Relaxed crystal structures

PbSeS (Ima2), relaxed in r2SCANh:
{"group": "Ima2", "cell": {"a": 7.684, "b": 6.355, "c": 6.257}, "sites": [["Pb", "4a", 0, 0, 0], ["Se", "4b", 0.25, 0.6199, 0.11], ["S", "4b", 0.25, 0.3717, 0.8592]]}

LaAsS (Pnma), relaxed in r2SCANh:
{"group": "Pnma", "cell": {"a": 17.761, "b": 3.966, "c": 4.087}, "sites": [["La", "4c", 0.1463, 0.25, 0.7285], ["As", "4c", 0.0027, 0.25, 0.1942], ["S", "4c", 0.3141, 0.25, 0.7315]]}
